Relaxed structures: Mo(110) on TaN-ended Ta2N(10−11) (ε-Fe2N structure)

The metal film is strained to fit the substrate, and the learned potential PET-MAD placed it. DFT then relaxed the substrate's upper half and the film's two nearest planes, with the rest of the film rigid.

The substrate's slab alone (18 N and 36 Ta atoms), relaxed in r2SCAN+rVV10:
54
Lattice="1.9307 4.9132 0 -12.5026 4.9132 0 0 0 28.6882" pbc="T T F"
Ta -0.209 1.63 5.5
Ta -5.495 6.543 5.5
Ta -2.83 2.124 5.998
Ta -8.116 7.037 5.998
Ta -5.138 3.947 6.497
Ta -10.424 8.86 6.497
N -10.296 4.065 6.634
N -3.08 4.065 6.634
Ta -8.202 4.128 6.986
Ta -0.985 4.128 6.986
N -6.705 2.659 7.172
N 0.511 2.659 7.172
Ta -10.539 6.01 7.468
Ta -3.323 6.01 7.468
N -8.396 6.125 7.834
N -1.179 6.125 7.834
Ta -0.962 1.324 8.128
Ta -6.248 6.237 8.128
Ta -3.303 3.172 8.697
Ta -8.588 8.086 8.697
Ta -6.253 3.393 9.16
Ta 0.963 3.393 9.16
Ta -8.595 5.267 9.782
Ta -1.378 5.267 9.782
N -1.171 0.46 10.05
N -6.457 5.373 10.05
Ta -11.521 5.483 10.294
Ta -4.304 5.484 10.294
N -10.052 3.951 10.628
N -2.835 3.951 10.628
Ta -1.385 2.418 10.946
Ta -6.67 7.331 10.946
N 0.745 2.496 11.16
N -4.541 7.409 11.16
Ta -4.337 2.642 11.402
Ta -9.623 7.555 11.402
Ta -6.62 4.455 11.96
Ta 0.597 4.455 11.96
Ta -9.734 4.741 12.601
Ta -2.517 4.741 12.601
Ta 0.536 1.647 13.154
Ta -4.749 6.56 13.154
N -9.833 6.674 13.43
N -2.616 6.674 13.43
Ta -2.412 1.762 13.543
Ta -7.698 6.675 13.543
N -6.145 5.206 14.004
N 1.072 5.206 14.004
Ta -4.651 3.685 14.09
Ta -9.937 8.598 14.09
Ta -7.774 3.898 14.406
Ta -0.558 3.898 14.406
N -2.6 3.581 14.55
N -7.886 8.494 14.55

The strained film alone (40 Mo atoms), relaxed in r2SCAN+rVV10:
40
Lattice="1.9307 4.9132 0 -12.5026 4.9132 0 0 0 28.6882" pbc="T T F"
Mo -5.039 2.339 16.632
Mo -2.152 2.339 16.632
Mo 0.734 2.339 16.632
Mo -9.847 4.796 16.632
Mo -6.96 4.796 16.632
Mo -4.074 4.796 16.632
Mo -1.187 4.796 16.632
Mo 1.7 4.796 16.632
Mo -8.882 7.252 16.632
Mo -5.995 7.252 16.632
Mo -1.192 1.11 18.737
Mo -8.886 3.566 18.737
Mo -6 3.566 18.737
Mo -3.113 3.566 18.737
Mo -0.226 3.566 18.737
Mo -10.808 6.023 18.737
Mo -7.921 6.023 18.737
Mo -5.034 6.023 18.737
Mo -2.148 6.023 18.737
Mo -9.842 8.479 18.737
Mo -5.038 2.339 20.948
Mo -2.152 2.339 20.948
Mo 0.735 2.339 20.948
Mo -9.846 4.795 20.948
Mo -6.96 4.795 20.948
Mo -4.073 4.795 20.948
Mo -1.186 4.795 20.948
Mo 1.7 4.795 20.948
Mo -8.881 7.252 20.948
Mo -5.994 7.252 20.948
Mo -1.191 1.111 23.17
Mo -8.886 3.567 23.17
Mo -5.999 3.567 23.17
Mo -3.112 3.567 23.17
Mo -0.226 3.567 23.17
Mo -10.807 6.024 23.17
Mo -7.92 6.024 23.17
Mo -5.034 6.024 23.17
Mo -2.147 6.024 23.17
Mo -9.842 8.48 23.17
